Relaxed structures: Fm-3m TaN(100) on I4/mmm Ba2ZrO4(001)

2 cells of TaN(100) on 1 of Ba2ZrO4(001), with [010] along [010]; the film is strained by −4.7% and −4.7% in the plane and +2.6% along its normal. The learned potential PET-MAD placed the film on the substrate, for up to three pairs of terminations. DFT then relaxed up to 6 Å on each side of the interface, with the rest of the substrate held and the rest of the film rigid, and the same atoms of each slab alone.

The interface (6 Ba, 12 N, 12 O, 12 Ta and 3 Zr atoms), relaxed in r2SCAN+rVV10:
45
Lattice="4.1816 0 0 0 4.1816 0 0 0 46.08" pbc="T T F"
O 4.17 0.004 6.789
Ba 2.094 2.093 6.907
Zr 4.179 0.002 8.853
O 4.175 2.093 8.859
O 2.086 4.179 8.857
Ba 2.088 2.091 10.862
O 4.176 0.008 11.003
O 2.091 2.091 13.466
Ba 0 0 13.603
O 2.091 0 15.585
O 0 2.091 15.585
Zr 2.091 2.091 15.585
Ba 0 0 17.567
O 2.091 2.091 17.704
O 0.002 0 20.205
Ba 2.092 2.091 20.301
Zr 0.002 0 22.302
O 2.093 0 22.305
O 0.002 2.091 22.305
Ba 2.095 2.092 24.194
O 0.002 0.001 24.459
N 2.092 0 26.538
N 0.001 2.091 26.538
Ta 0.001 0 26.628
Ta 2.091 2.091 27.245
Ta 0 2.089 29.072
Ta 2.091 4.18 29.073
N 2.092 2.09 29.466
N 4.181 4.179 29.534
N 2.094 0.006 31.269
N 0.005 2.093 31.268
Ta 0.005 0.007 31.834
Ta 2.095 2.098 31.851
Ta 2.182 0.161 34.195
Ta 0.092 2.252 34.195
N 0.092 0.161 35.008
N 2.183 2.252 35.008
N 2.18 0.157 37.015
N 0.089 2.248 37.015
Ta 0.089 0.156 37.153
Ta 2.18 2.247 37.153
Ta 2.178 0.157 39.193
Ta 0.087 2.248 39.193
N 0.087 0.158 39.571
N 2.178 2.249 39.571

The strained slab of Fm-3m TaN(100) alone (12 N and 12 Ta atoms), relaxed in r2SCAN+rVV10:
24
Lattice="4.1816 0 0 0 4.1816 0 0 0 25.92" pbc="T T F"
N 4.177 2.086 6.13
N 2.086 4.177 6.13
Ta 2.087 2.083 6.615
Ta 4.178 4.174 6.615
Ta 2.083 0 8.928
Ta 4.174 2.091 8.928
N 4.174 0 9.569
N 2.083 2.091 9.569
N 2.083 0 11.334
N 4.173 2.091 11.334
Ta 2.083 2.09 11.768
Ta 4.173 4.181 11.768
Ta 4.173 2.085 14.003
Ta 2.083 4.176 14.003
N 2.083 2.085 14.815
N 4.174 4.176 14.815
N 4.171 2.082 16.823
N 2.08 4.172 16.823
Ta 2.08 2.08 16.961
Ta 4.171 4.171 16.961
Ta 4.169 2.081 19
Ta 2.078 4.172 19
N 2.079 2.082 19.379
N 4.169 4.173 19.379
